Relaxed structures from a DFT study of one H2O molecule in amorphous SiOₓ with x = 1.5 (modelled as Si44O66)

They can include metastable forms, forms that only their symmetry keeps from distorting, and reference structures, such as a clean host or a free molecule. Many lattices were held, and may come from another functional. Learned potentials proposed many of the starting structures, and made any amorphous part.

A cell of the film with one added H2O (2 H, 67 O and 44 Si atoms), relaxed in r2SCAN+rVV10:
113
Lattice="12.1691 0.0529 -0.1121 0.053 12.0625 -0.1557 -0.1116 -0.1557 11.8774" pbc="T T T"
Si 7.719 4.58 -0.104
O 2.286 6.084 0.062
O 0.807 0.736 0.154
O 2.856 11.143 0.322
O 8.14 7.68 0.447
H 7.237 8.038 0.43
H 8.713 8.435 0.647
O 3.225 1.64 0.694
O 5.459 7.326 0.693
Si 1.898 7.535 0.683
O 0.29 7.721 0.761
O 8.744 10.913 0.773
Si 2.168 0.477 1.028
Si 11.334 6.63 1.002
O 6.94 0.9 1.176
O 7.725 4.772 1.502
O 12.174 5.348 1.582
Si 7.944 11.899 1.782
O 10.306 7.173 2.127
O 2.512 7.663 2.182
Si 5.514 7.035 2.315
O 1.881 0.439 2.626
O 7.008 10.908 2.643
O 8.994 0.66 2.777
Si 7.328 5.621 2.84
O 2.47 5.119 2.863
Si 3.341 6.517 3.02
O 5.797 8.523 2.986
Si 0.833 5.114 3.075
O 8.423 8.7 3.097
Si 9.116 7.213 3.252
O 10.913 2.443 3.433
Si 7.042 9.481 3.406
O 0.56 6.466 3.943
Si 9.896 1.271 3.954
O 6.847 4.508 3.97
Si 12.125 3.35 4.076
Si 1.773 0.849 4.213
O 1.297 2.401 4.356
O 10.801 0.076 4.592
O 3.469 6.842 4.607
O 3.226 0.775 4.933
O 8.867 1.891 5.034
O 5.082 2.658 4.966
O 6.997 9.83 4.973
O 0.817 8.758 5.239
Si 6.051 3.942 5.273
Si 0.282 7.213 5.346
Si 10.119 7.15 5.368
Si 0.095 11.969 5.387
O 5.649 0.072 5.501
O 11.612 3.888 5.519
Si 4.577 1.274 5.667
O 5.165 5.169 5.867
O 9.686 5.672 5.964
Si 4.245 6.511 6.006
Si 6.374 10.834 6.088
O 5.198 7.788 6.345
O 9.517 8.36 6.298
Si 0.62 9.94 6.346
O 7.118 3.375 6.355
Si 8.423 2.426 6.494
O 1.126 6.48 6.524
Si 10.57 4.48 6.609
O 11.992 0.939 6.749
O 9.598 3.314 7.136
O 2.013 10.235 7.145
O 4.399 1.459 7.283
Si 5.178 9.172 7.276
O 11.7 9.473 7.337
O 9.414 10.779 7.373
O 8.188 1.171 7.476
Si 2.44 6.525 7.5
Si 10.094 9.296 7.508
Si 8.011 11.631 7.548
O 11.395 5.059 7.856
O 3.107 3.542 8.141
O 2.009 1.127 8.236
Si 3.02 9.453 8.168
Si 0.403 1.205 8.336
Si 3.366 1.971 8.42
O 2.435 7.934 8.35
O 12.083 2.7 8.733
Si 2.32 4.754 8.966
Si 0.063 4.235 9.13
O 7.833 8.067 9.117
Si 6.328 8.67 9.235
O 12.068 0.203 9.327
Si 9.415 8.267 9.464
O 3.01 10.164 9.64
O 10.067 6.836 9.812
Si 7.415 11.371 9.797
O 3.839 1.779 9.957
O 5.423 7.566 10.006
O 6.424 10.068 10.086
O 6.564 0.633 10.438
O 11.538 4.71 10.41
Si 12.098 11.763 10.703
O 9.634 9.259 10.751
O 0.638 10.247 10.831
Si 10.33 5.679 10.927
Si 3.311 5.188 11.022
O 6.482 5.327 11.042
Si 2.226 9.964 11.049
O 9.032 4.741 11.115
Si 5.27 6.405 11.124
Si 9.226 10.793 11.141
O 10.564 11.7 11.165
Si 4.116 2.2 11.52
O 7.309 2.864 11.511
O 2.442 8.465 11.571
Si 6.353 1.583 11.74
O 3.813 3.786 11.712

A cell of the film with one added H2O (2 H, 67 O and 44 Si atoms), relaxed in r2SCAN+rVV10:
113
Lattice="12.1691 0.0529 -0.1121 0.053 12.0625 -0.1557 -0.1116 -0.1557 11.8774" pbc="T T T"
Si 7.707 4.582 -0.116
O 0.76 0.728 0.135
O 2.334 6.077 0.053
H 10.281 8.963 0.164
O 2.819 11.153 0.305
O 3.163 1.654 0.71
O 5.533 7.275 0.707
Si 1.882 7.512 0.664
O 0.296 7.721 0.703
O 8.714 10.962 0.677
Si 2.114 0.475 1.025
Si 11.186 6.794 1.066
O 10.315 8.537 1.05
O 6.87 0.879 1.159
O 7.648 4.83 1.481
H 9.47 8.694 1.518
O 0.02 5.436 1.611
Si 7.894 11.874 1.733
O 2.463 7.66 2.178
Si 5.438 6.989 2.317
O 10.157 6.575 2.368
O 7.006 10.799 2.543
O 1.812 0.435 2.622
O 8.921 0.619 2.77
O 2.399 5.107 2.876
Si 7.17 5.519 2.885
O 8.339 8.495 2.93
Si 0.746 5.153 3.009
Si 3.267 6.501 3.011
O 5.715 8.468 3.015
Si 7.014 9.384 3.325
O 10.848 2.417 3.383
Si 8.967 6.991 3.388
Si 9.82 1.271 3.93
O 6.67 4.331 3.904
Si 12.037 3.374 4.008
O 0.508 6.471 3.951
Si 1.673 0.864 4.205
O 1.212 2.424 4.325
O 10.699 0.083 4.621
O 3.417 6.849 4.595
O 7.049 9.781 4.888
O 3.101 0.734 4.971
O 8.786 1.935 4.978
O 4.99 2.554 5.007
O 0.704 8.771 5.227
Si 5.93 3.857 5.269
Si 0.202 7.212 5.342
O 5.584 12.012 5.297
O 11.488 3.925 5.441
Si 10.031 7.137 5.435
Si -0.045 -0.068 5.551
Si 4.484 1.167 5.685
O 5.056 5.104 5.827
Si 4.17 6.467 5.989
Si 6.346 10.741 6.006
O 9.617 5.702 6.13
O 7.047 3.382 6.345
O 9.453 8.417 6.276
Si 0.561 9.954 6.34
O 5.168 7.7 6.364
Si 8.355 2.433 6.453
O 1.039 6.505 6.542
Si 10.523 4.457 6.627
O 11.911 0.975 6.755
O 9.545 3.28 7.124
O 1.973 10.209 7.116
Si 5.141 9.119 7.24
O 4.365 1.352 7.309
O 11.651 9.495 7.349
O 8.095 1.157 7.397
O 9.363 10.803 7.399
Si 2.373 6.503 7.49
Si 10.047 9.323 7.492
Si 7.931 11.623 7.48
O 11.408 4.969 7.859
O 3.137 3.519 8.142
O 1.955 1.149 8.177
Si 2.976 9.435 8.151
Si 0.356 1.198 8.338
O 2.409 7.911 8.345
Si 3.333 1.936 8.419
O 12.034 2.651 8.845
Si 2.32 4.723 8.963
O 7.769 8.06 9.13
Si 0.056 4.197 9.176
Si 6.267 8.683 9.224
O -0.079 0.075 9.4
Si 9.359 8.257 9.406
O 2.948 10.155 9.619
Si 7.316 11.417 9.719
O 9.998 6.853 9.849
O 3.754 1.725 9.97
O 5.369 7.6 10.022
O 6.364 10.102 10.04
O 6.499 0.676 10.403
O 11.547 4.77 10.428
O 9.562 9.335 10.643
Si 12.075 11.743 10.678
O 0.592 10.217 10.86
Si 3.344 5.189 11.003
O 6.553 5.382 10.969
Si 10.329 5.704 10.984
Si 2.193 9.947 11.049
Si 9.152 10.886 11.032
Si 5.301 6.415 11.123
O 10.521 11.737 11.082
O 9.05 4.718 11.157
Si 4.059 2.18 11.519
O 7.252 2.871 11.529
O 2.449 8.457 11.57
Si 6.291 1.586 11.735
O 3.825 3.775 11.687

A cell of the film with one added H2O (2 H, 67 O and 44 Si atoms), relaxed in r2SCAN+rVV10:
113
Lattice="11.8016 -0.0292 0.0445 -0.0291 11.7264 -0.1155 0.044 -0.115 11.9625" pbc="T T T"
Si 2.726 10.797 -0.044
O 5.72 7.792 0.264
O 8.415 2.562 0.422
O 10.661 1.22 0.53
Si 2.467 7.648 0.472
Si 4.581 6.686 0.626
O 10.451 5.023 0.7
O 7.794 5.115 0.723
Si 7.223 3.583 0.801
Si 9.153 5.962 0.982
O 8.879 9.563 1.017
O 6.432 11.43 0.98
O 0.819 0.769 2.143
Si 11.029 0.924 2.068
Si 2.109 11.53 2.126
O 4.82 6.114 2.16
O 9.223 6.491 2.513
Si 9.16 10.107 2.509
Si 6.266 10.979 2.543
O 10.244 11.311 2.476
Si 1.497 7.668 2.633
O 5.392 9.581 2.6
O 11.728 7.201 2.717
O 3.364 0.648 2.916
O 10.563 2.209 2.948
Si 6.684 3.036 2.953
O 7.758 10.652 3.124
O 5.273 2.295 3.162
O 7.921 2.03 3.394
O 2.499 6.595 3.417
Si 10.267 7.356 3.412
O 9.774 8.907 3.417
Si 4.14 6.693 3.543
Si 4.818 0.808 3.619
Si 1.827 9.773 3.638
Si 4.708 8.897 3.922
Si 9.388 2.408 4.045
O 6.691 4.292 3.994
O 3.344 9.717 4.301
O 9.228 3.977 4.53
O 0.749 10.136 4.798
O 4.638 5.927 4.877
O 10.36 6.801 4.917
O 4.672 0.73 5.233
Si 7.755 4.313 5.192
O 5.728 9.08 5.169
O 11.177 0.441 5.862
Si 9.758 1.197 5.941
O 8.545 0.11 6.039
O 7.744 5.725 5.958
Si 0.333 10.96 6.143
O 7.47 3.143 6.313
Si 4.296 5.689 6.434
Si 10.677 6.557 6.49
O 2.684 5.831 6.566
O 0.031 5.442 6.669
Si 6.064 9.62 6.67
Si 4.303 0.443 6.788
O 4.773 4.187 6.805
O 9.298 9.502 6.912
Si 8.112 10.614 6.906
O 11.349 7.9 7.102
O 4.994 10.781 7.148
O 9.689 2.164 7.278
Si 2.042 0.367 7.404
Si 8.565 5.958 7.37
O 2.397 9.006 7.367
Si 10.859 9.427 7.434
Si 1.437 5.343 7.494
O 5.037 6.697 7.472
O 1.454 1.909 7.555
O 4.879 1.693 7.692
Si 8.337 2.985 7.697
H 2.095 8.135 7.676
Si 4.366 3.204 8.041
Si 6.145 7.734 8.08
H 2.817 9.422 8.134
O 8.635 4.518 8.178
O 7.643 7.038 8.163
Si 2.04 3.24 8.361
O 8.004 11.209 8.421
O 1.473 6.454 8.71
O 7.556 2.119 8.821
O 2.11 11.462 8.82
O 5.07 3.803 9.386
Si 7.775 0.685 9.571
O 5.834 8.154 9.626
Si 10.999 9.512 9.746
Si 0.678 6.753 10.091
O 0.107 8.249 10.111
O 11.333 5.572 10.253
O 11.735 10.856 10.3
Si 1.417 11.566 10.294
O 9.128 0.802 10.449
O 6.519 0.281 10.506
O 9.562 9.314 10.461
Si 1.901 2.916 10.699
O 10.388 3.107 10.729
O 1.333 1.404 10.837
Si 4.798 3.852 10.983
Si 6.395 8.673 11.085
O 3.413 3.062 11.309
Si 11.231 4.357 11.332
O 1.69 6.639 11.338
Si 9.681 1.865 11.515
O 4.71 5.377 11.495
Si 5.855 10.957 11.467
O 4.258 11.229 11.515
O 0.927 3.858 11.611
Si 8.683 8.593 11.615
O 6.056 3.185 11.73
O 9.233 7.085 11.903
O 2.743 9.046 11.853

A cell of the film with one added H2O (2 H, 67 O and 44 Si atoms), relaxed in r2SCAN+rVV10:
113
Lattice="11.8016 -0.0292 0.0445 -0.0291 11.7264 -0.1155 0.044 -0.115 11.9625" pbc="T T T"
Si 2.719 10.794 -0.048
O 5.7 7.779 0.284
O 8.424 2.576 0.422
O 10.67 1.226 0.534
Si 2.442 7.647 0.483
Si 4.548 6.675 0.619
O 10.464 4.988 0.669
O 7.801 5.124 0.742
Si 7.226 3.589 0.8
Si 9.189 5.944 0.962
O 8.876 9.559 1.014
O 6.423 11.438 0.977
Si 11.026 0.916 2.073
O 4.785 6.086 2.147
Si 2.123 11.53 2.132
O 0.813 0.745 2.158
O 9.28 6.449 2.498
Si 9.142 10.1 2.509
Si 6.251 10.994 2.543
O 10.216 11.318 2.478
O 5.323 9.64 2.605
O 11.743 7.199 2.733
Si 1.512 7.662 2.65
O 3.369 0.669 2.917
O 10.573 2.211 2.947
Si 6.686 3.05 2.957
H 7.046 6.68 3.005
O 7.74 10.646 3.121
O 5.274 2.328 3.209
O 7.928 2.051 3.395
O 2.497 6.58 3.435
Si 10.279 7.357 3.408
O 9.785 8.904 3.402
Si 4.143 6.699 3.542
Si 4.821 0.827 3.631
O 6.898 7.429 3.601
Si 1.845 9.767 3.647
Si 4.718 8.885 3.928
Si 9.399 2.418 4.041
O 6.729 4.323 3.986
O 3.336 9.691 4.356
O 9.25 3.984 4.542
H 7.125 7.085 4.481
O 0.746 10.123 4.801
O 4.647 5.919 4.87
O 10.344 6.809 4.92
O 4.667 0.721 5.244
Si 7.778 4.31 5.201
O 5.68 9.111 5.216
O 11.18 0.469 5.837
Si 9.755 1.214 5.935
O 8.546 0.125 6.03
O 7.764 5.738 5.951
Si 0.317 10.982 6.118
O 7.477 3.153 6.324
Si 4.31 5.697 6.429
Si 10.699 6.584 6.489
O 2.704 5.852 6.569
O 0.053 5.478 6.669
Si 6.052 9.646 6.699
Si 4.301 0.45 6.804
O 4.793 4.198 6.805
O 9.281 9.51 6.887
Si 8.102 10.632 6.896
O 11.363 7.941 7.079
O 4.98 10.794 7.19
O 9.694 2.172 7.279
Si 2.04 0.361 7.4
Si 8.589 5.975 7.376
Si 10.835 9.452 7.428
O 1.457 1.904 7.545
Si 1.459 5.372 7.499
O 5.064 6.714 7.45
O 4.89 1.703 7.69
Si 8.347 2.993 7.709
Si 4.372 3.214 8.034
Si 6.155 7.746 8.093
O 8.645 4.532 8.174
O 7.66 7.056 8.154
Si 2.045 3.247 8.336
O 8.02 11.227 8.412
O 1.499 6.425 8.747
O 7.57 2.129 8.837
O 2.037 11.394 8.784
O 5.078 3.806 9.382
Si 7.774 0.684 9.578
O 5.846 8.124 9.646
Si 10.969 9.509 9.745
Si 0.662 6.746 10.087
O 0.063 8.231 10.078
O 11.317 5.557 10.227
O 11.711 10.836 10.329
Si 1.4 11.536 10.28
O 9.525 9.307 10.448
O 6.511 0.268 10.496
O 9.116 0.784 10.471
Si 1.911 2.896 10.666
O 10.389 3.082 10.703
O 1.339 1.385 10.793
Si 4.795 3.847 10.976
Si 6.386 8.656 11.107
O 3.419 3.036 11.291
Si 11.238 4.334 11.294
O 1.621 6.651 11.377
Si 9.684 1.858 11.517
O 4.687 5.371 11.485
Si 5.848 10.949 11.466
O 4.251 11.219 11.505
O 0.934 3.838 11.573
Si 8.675 8.58 11.62
O 6.059 3.195 11.73
O 9.256 7.079 11.9
O 2.726 9.044 11.871

A cell of the film with one added H2O (2 H, 67 O and 44 Si atoms), relaxed in r2SCAN+rVV10:
113
Lattice="11.8016 -0.0292 0.0445 -0.0291 11.7264 -0.1155 0.044 -0.115 11.9625" pbc="T T T"
Si 2.707 10.796 -0.058
O 5.687 7.791 0.266
O 10.663 1.233 0.538
O 8.387 2.541 0.457
Si 2.442 7.642 0.476
Si 4.554 6.673 0.612
O 10.436 5.009 0.706
O 7.778 5.098 0.74
Si 7.196 3.571 0.821
Si 9.14 5.949 0.99
O 8.905 9.572 1.004
O 6.428 11.42 0.953
Si 11.034 0.933 2.074
O 4.793 6.102 2.15
Si 2.116 11.538 2.122
O 0.827 0.79 2.171
O 9.216 6.486 2.519
Si 9.169 10.112 2.499
Si 6.27 10.988 2.52
O 10.253 11.318 2.481
Si 1.491 7.665 2.635
O 5.378 9.603 2.615
O 11.723 7.196 2.713
O 3.382 0.652 2.904
O 10.566 2.22 2.951
Si 6.669 3.053 2.99
O 7.761 10.657 3.1
O 5.251 2.33 3.276
O 7.914 2.049 3.408
O 2.494 6.602 3.433
Si 10.263 7.357 3.409
O 9.774 8.91 3.409
Si 4.138 6.689 3.542
Si 4.832 0.796 3.629
Si 1.824 9.771 3.634
Si 4.71 8.895 3.933
Si 9.386 2.431 4.043
O 6.707 4.322 4.014
O 3.328 9.683 4.331
H 1.982 2.906 4.547
O 9.243 4.002 4.518
H 3.485 3.236 4.586
O 0.745 10.125 4.802
O 4.638 5.901 4.863
O 10.364 6.813 4.917
O 2.734 2.993 5.149
O 4.718 0.608 5.23
Si 7.783 4.342 5.204
O 5.721 9.07 5.186
O 11.193 0.487 5.811
Si 9.765 1.227 5.932
O 8.565 0.127 6.02
O 7.788 5.749 5.973
Si 0.315 10.994 6.115
O 7.505 3.166 6.32
Si 4.336 5.697 6.439
Si 10.721 6.587 6.484
O 0.086 5.485 6.638
O 2.74 5.892 6.608
Si 6.07 9.632 6.68
Si 4.302 0.421 6.791
O 4.829 4.205 6.825
O 9.282 9.512 6.886
Si 8.109 10.641 6.887
O 11.379 7.952 7.067
O 4.964 10.748 7.177
O 9.71 2.171 7.284
Si 2.038 0.36 7.403
Si 8.618 5.976 7.383
O 5.114 6.717 7.434
Si 10.837 9.456 7.424
Si 1.478 5.368 7.489
O 1.424 1.88 7.599
O 4.903 1.686 7.653
Si 8.364 3.003 7.709
Si 4.375 3.192 8.02
Si 6.2 7.745 8.082
O 8.677 4.533 8.186
O 7.703 7.059 8.179
Si 2.049 3.239 8.321
O 8.017 11.236 8.403
O 7.578 2.138 8.831
O 1.474 6.404 8.754
O 2.039 11.369 8.781
O 5.065 3.76 9.391
Si 7.767 0.692 9.57
O 5.861 8.132 9.627
Si 10.967 9.504 9.741
Si 0.646 6.739 10.092
O 0.064 8.231 10.081
O 11.287 5.568 10.256
O 11.702 10.836 10.326
Si 1.391 11.537 10.268
O 9.521 9.293 10.437
O 6.493 0.275 10.475
O 9.097 0.783 10.483
Si 1.886 2.908 10.659
O 10.333 3.104 10.735
O 1.331 1.386 10.779
Si 4.777 3.832 10.982
Si 6.382 8.665 11.091
O 3.385 3.056 11.309
Si 11.199 4.347 11.324
O 1.618 6.646 11.376
Si 5.836 10.951 11.443
Si 9.654 1.859 11.536
O 4.698 5.365 11.482
O 4.241 11.229 11.51
O 0.894 3.829 11.579
Si 8.668 8.585 11.618
O 6.024 3.17 11.757
O 9.21 7.075 11.914
O 2.727 9.045 11.878

A cell of the film with one added H2O (2 H, 67 O and 44 Si atoms), relaxed in r2SCAN+rVV10:
113
Lattice="11.8016 -0.0292 0.0445 -0.0291 11.7264 -0.1155 0.044 -0.115 11.9625" pbc="T T T"
Si 2.719 10.794 -0.045
O 5.693 7.787 0.258
O 8.404 2.535 0.415
O 10.655 1.173 0.498
Si 2.449 7.646 0.481
Si 4.558 6.676 0.615
O 10.46 5.015 0.703
O 7.806 5.099 0.717
Si 7.227 3.571 0.804
Si 9.161 5.951 0.988
O 8.871 9.558 1.03
O 6.429 11.434 0.973
Si 11.013 0.918 2.048
O 0.804 0.761 2.138
O 4.801 6.104 2.149
Si 2.104 11.541 2.127
O 9.229 6.481 2.52
Si 9.15 10.109 2.519
Si 6.258 10.993 2.538
O 10.239 11.307 2.485
Si 1.497 7.671 2.639
O 5.371 9.602 2.599
O 11.725 7.216 2.719
O 3.363 0.661 2.905
O 10.519 2.222 2.865
Si 6.695 3.048 2.965
O 7.745 10.655 3.127
O 5.276 2.315 3.173
O 7.93 2.058 3.419
O 2.494 6.6 3.433
Si 10.265 7.359 3.415
O 9.757 8.905 3.43
Si 4.137 6.687 3.537
Si 4.815 0.828 3.613
Si 1.832 9.773 3.64
Si 4.709 8.893 3.917
Si 9.425 2.436 4.037
O 6.697 4.315 3.995
O 3.34 9.696 4.335
O 9.241 4.006 4.523
O 0.758 10.095 4.823
O 4.647 5.927 4.869
O 10.378 6.809 4.924
O 4.656 0.736 5.226
O 0.087 3.022 5.233
Si 7.77 4.328 5.186
O 5.735 9.057 5.161
H 11.77 3.912 5.567
O 11.156 0.406 5.876
Si 9.768 1.228 5.917
O 8.537 0.148 6.019
H 0.487 2.566 5.994
O 7.765 5.737 5.961
Si 0.324 10.951 6.14
O 7.483 3.161 6.311
Si 4.328 5.695 6.432
Si 10.69 6.588 6.5
O 2.72 5.862 6.583
O 0.07 5.486 6.665
Si 6.085 9.623 6.652
Si 4.312 0.439 6.783
O 4.793 4.19 6.805
O 9.303 9.536 6.885
Si 8.113 10.648 6.874
O 11.358 7.928 7.115
O 4.986 10.762 7.117
O 9.694 2.165 7.28
Si 2.053 0.351 7.398
Si 8.586 5.962 7.373
O 1.461 1.91 7.526
Si 1.477 5.383 7.512
O 5.084 6.706 7.454
Si 10.842 9.445 7.455
O 4.894 1.686 7.684
Si 8.346 2.991 7.694
Si 4.385 3.2 8.034
Si 6.18 7.746 8.077
O 8.656 4.523 8.178
O 7.68 7.053 8.167
Si 2.059 3.247 8.348
O 7.981 11.221 8.396
O 7.552 2.132 8.816
O 1.487 6.431 8.758
O 2.053 11.418 8.793
O 5.076 3.792 9.386
Si 7.762 0.69 9.556
O 5.858 8.153 9.621
Si 10.968 9.507 9.765
Si 0.654 6.745 10.105
O 0.061 8.231 10.106
O 11.311 5.558 10.249
O 11.72 10.837 10.328
Si 1.403 11.543 10.286
O 9.118 0.792 10.427
O 6.508 0.281 10.494
O 9.527 9.317 10.47
Si 1.9 2.902 10.681
O 10.377 3.093 10.733
O 1.328 1.391 10.798
Si 4.794 3.84 10.982
Si 6.387 8.669 11.091
O 3.41 3.041 11.293
Si 11.223 4.344 11.328
O 1.631 6.643 11.38
Si 9.672 1.842 11.507
O 4.688 5.367 11.486
Si 5.849 10.957 11.461
O 4.251 11.225 11.516
O 0.924 3.843 11.587
Si 8.668 8.584 11.633
O 6.049 3.182 11.741
O 9.235 7.081 11.916
O 2.729 9.044 11.869

A cell of the film with one added H2O (2 H, 67 O and 44 Si atoms), relaxed in r2SCAN+rVV10:
113
Lattice="11.8016 -0.0292 0.0445 -0.0291 11.7264 -0.1155 0.044 -0.115 11.9625" pbc="T T T"
Si 2.664 10.873 -0.059
O 5.644 7.866 0.262
O 10.622 1.308 0.534
O 8.349 2.619 0.451
Si 2.4 7.718 0.473
Si 4.511 6.748 0.61
O 10.393 5.086 0.699
O 7.736 5.176 0.735
Si 7.156 3.648 0.817
Si 9.098 6.026 0.984
O 8.853 9.646 1.003
O 6.385 11.495 0.953
Si 10.989 1.008 2.071
O 4.752 6.177 2.148
Si 2.07 11.612 2.121
O 0.781 0.864 2.171
O 9.173 6.562 2.514
Si 9.123 10.187 2.497
Si 6.225 11.062 2.519
O 10.206 11.394 2.476
Si 1.448 7.738 2.633
O 5.335 9.675 2.612
O 11.68 7.268 2.713
O 3.336 0.725 2.908
O 10.52 2.296 2.947
Si 6.625 3.127 2.984
O 7.716 10.732 3.102
O 5.207 2.403 3.261
O 7.87 2.122 3.405
O 2.451 6.674 3.429
Si 10.219 7.431 3.406
O 9.732 8.985 3.406
Si 4.095 6.763 3.54
Si 4.788 0.871 3.626
Si 1.78 9.845 3.632
Si 4.666 8.969 3.929
Si 9.341 2.506 4.04
O 6.66 4.393 4.011
O 3.285 9.759 4.327
O 9.197 4.077 4.516
H 1.892 2.98 4.597
H 3.399 3.296 4.575
O 0.703 10.201 4.801
O 4.595 5.974 4.86
O 10.316 6.888 4.914
O 4.682 0.692 5.229
O 2.674 3.036 5.165
Si 7.736 4.416 5.202
O 5.677 9.144 5.183
O 11.149 0.562 5.81
Si 9.721 1.303 5.931
O 8.519 0.205 6.02
O 7.739 5.823 5.97
Si 0.271 11.069 6.114
O 7.46 3.24 6.319
Si 4.29 5.77 6.436
Si 10.674 6.662 6.481
O 0.039 5.56 6.636
O 2.693 5.961 6.6
Si 6.024 9.709 6.677
Si 4.259 0.5 6.787
O 4.786 4.28 6.824
O 9.237 9.59 6.882
Si 8.063 10.717 6.885
O 11.332 8.027 7.065
O 4.918 10.824 7.171
O 9.666 2.248 7.282
Si 1.995 0.437 7.401
Si 8.57 6.052 7.38
O 5.063 6.794 7.431
Si 10.791 9.531 7.421
Si 1.433 5.443 7.487
O 1.378 1.955 7.604
O 4.858 1.761 7.655
Si 8.32 3.078 7.708
Si 4.331 3.268 8.019
Si 6.152 7.821 8.078
O 8.631 4.609 8.184
O 7.654 7.135 8.175
Si 2.005 3.316 8.322
O 7.971 11.31 8.401
O 1.431 6.485 8.747
O 7.535 2.213 8.83
O 2.002 11.444 8.778
O 5.021 3.836 9.39
Si 7.725 0.767 9.568
O 5.813 8.209 9.624
Si 10.923 9.581 9.738
Si 0.605 6.815 10.087
O 0.017 8.306 10.078
O 11.25 5.641 10.251
O 11.662 10.912 10.32
Si 1.351 11.612 10.264
O 9.479 9.375 10.438
O 6.453 0.351 10.476
O 9.058 0.859 10.478
Si 1.845 2.983 10.66
O 10.296 3.178 10.73
O 1.29 1.461 10.777
Si 4.735 3.906 10.981
Si 6.337 8.741 11.088
O 3.345 3.127 11.309
Si 11.16 4.421 11.32
O 1.578 6.725 11.369
Si 5.793 11.027 11.443
Si 9.615 1.934 11.531
O 4.653 5.438 11.482
O 4.198 11.307 11.509
O 0.854 3.904 11.581
Si 8.624 8.662 11.615
O 5.985 3.245 11.753
O 9.168 7.152 11.909
O 2.687 9.122 11.879

A cell of the film with one added H2O (2 H, 67 O and 44 Si atoms), relaxed in r2SCAN+rVV10:
113
Lattice="11.8016 -0.0292 0.0445 -0.0291 11.7264 -0.1155 0.044 -0.115 11.9625" pbc="T T T"
O 5.678 7.716 0.179
O 8.382 2.479 0.34
O 10.627 1.135 0.447
Si 2.427 7.567 0.39
Si 4.543 6.606 0.542
O 10.419 4.947 0.611
O 7.763 5.034 0.629
Si 7.191 3.503 0.715
Si 9.12 5.883 0.894
O 8.83 9.48 0.94
O 6.399 11.354 0.901
Si 10.988 0.841 1.988
Si 2.07 11.449 2.047
O 0.778 0.685 2.068
O 4.784 6.035 2.076
O 9.187 6.407 2.427
Si 9.117 10.025 2.431
O 10.2 11.229 2.394
O 5.347 9.509 2.516
Si 6.227 10.903 2.463
O 11.691 7.119 2.642
Si 1.459 7.588 2.553
O 3.325 0.571 2.832
O 10.521 2.127 2.864
Si 6.647 2.959 2.869
O 7.716 10.57 3.049
O 5.234 2.22 3.07
O 7.881 1.951 3.315
O 2.464 6.515 3.334
Si 10.227 7.272 3.331
O 9.734 8.824 3.337
Si 4.779 0.735 3.535
Si 4.104 6.614 3.459
Si 1.791 9.693 3.561
Si 4.67 8.819 3.839
O 6.652 4.212 3.913
Si 9.349 2.329 3.964
O 3.306 9.635 4.228
O 9.188 3.898 4.448
O 0.713 10.058 4.719
O 4.604 5.852 4.794
O 10.314 6.715 4.835
O 4.633 0.663 5.148
Si 7.716 4.233 5.112
O 5.696 9.001 5.081
O 11.138 0.361 5.784
Si 9.721 1.123 5.863
O 7.702 5.643 5.88
O 8.503 0.042 5.969
Si 0.294 10.879 6.065
O 7.434 3.062 6.233
Si 4.262 5.61 6.351
Si 10.635 6.472 6.408
O 2.649 5.751 6.482
O 11.796 5.333 6.63
Si 6.026 9.543 6.584
Si 4.265 0.367 6.702
O 4.739 4.108 6.72
O 9.258 9.428 6.825
Si 8.071 10.538 6.826
O 11.301 7.816 7.021
O 4.953 10.702 7.055
O 9.657 2.094 7.198
Si 2.006 0.29 7.322
Si 8.524 5.876 7.292
O 2.322 8.916 7.34
Si 1.4 5.265 7.409
O 5 6.617 7.391
Si 10.817 9.346 7.352
O 1.414 1.831 7.476
O 4.844 1.613 7.609
Si 8.3 2.906 7.618
H 2.049 8.039 7.657
Si 4.332 3.125 7.956
Si 6.106 7.658 7.996
O 8.588 4.44 8.104
O 7.605 6.963 8.081
H 2.718 9.358 8.106
Si 2.006 3.163 8.277
O 7.958 11.123 8.345
O 1.438 6.376 8.626
O 7.52 2.036 8.739
O 2.088 11.387 8.739
O 5.035 3.724 9.302
Si 7.737 0.603 9.492
O 5.796 8.083 9.541
Si 10.96 9.434 9.662
Si 0.638 6.672 10.005
O 0.064 8.167 10.025
O 11.298 5.487 10.161
O 11.705 10.777 10.207
Si 1.386 11.488 10.21
O 6.481 0.207 10.43
O 9.091 0.719 10.366
O 9.527 9.245 10.388
Si 1.869 2.837 10.614
O 10.354 3.023 10.646
O 1.3 1.326 10.752
Si 4.765 3.772 10.899
Si 6.357 8.597 11.002
O 3.38 2.981 11.226
Si 11.197 4.276 11.244
O 1.648 6.562 11.255
Si 9.647 1.781 11.432
O 4.676 5.297 11.412
Si 5.819 10.88 11.39
O 4.221 11.15 11.443
O 0.893 3.779 11.524
Si 8.645 8.515 11.533
O 6.024 3.104 11.645
O 9.2 7.008 11.819
O 2.705 8.966 11.774
Si 2.732 10.602 11.84
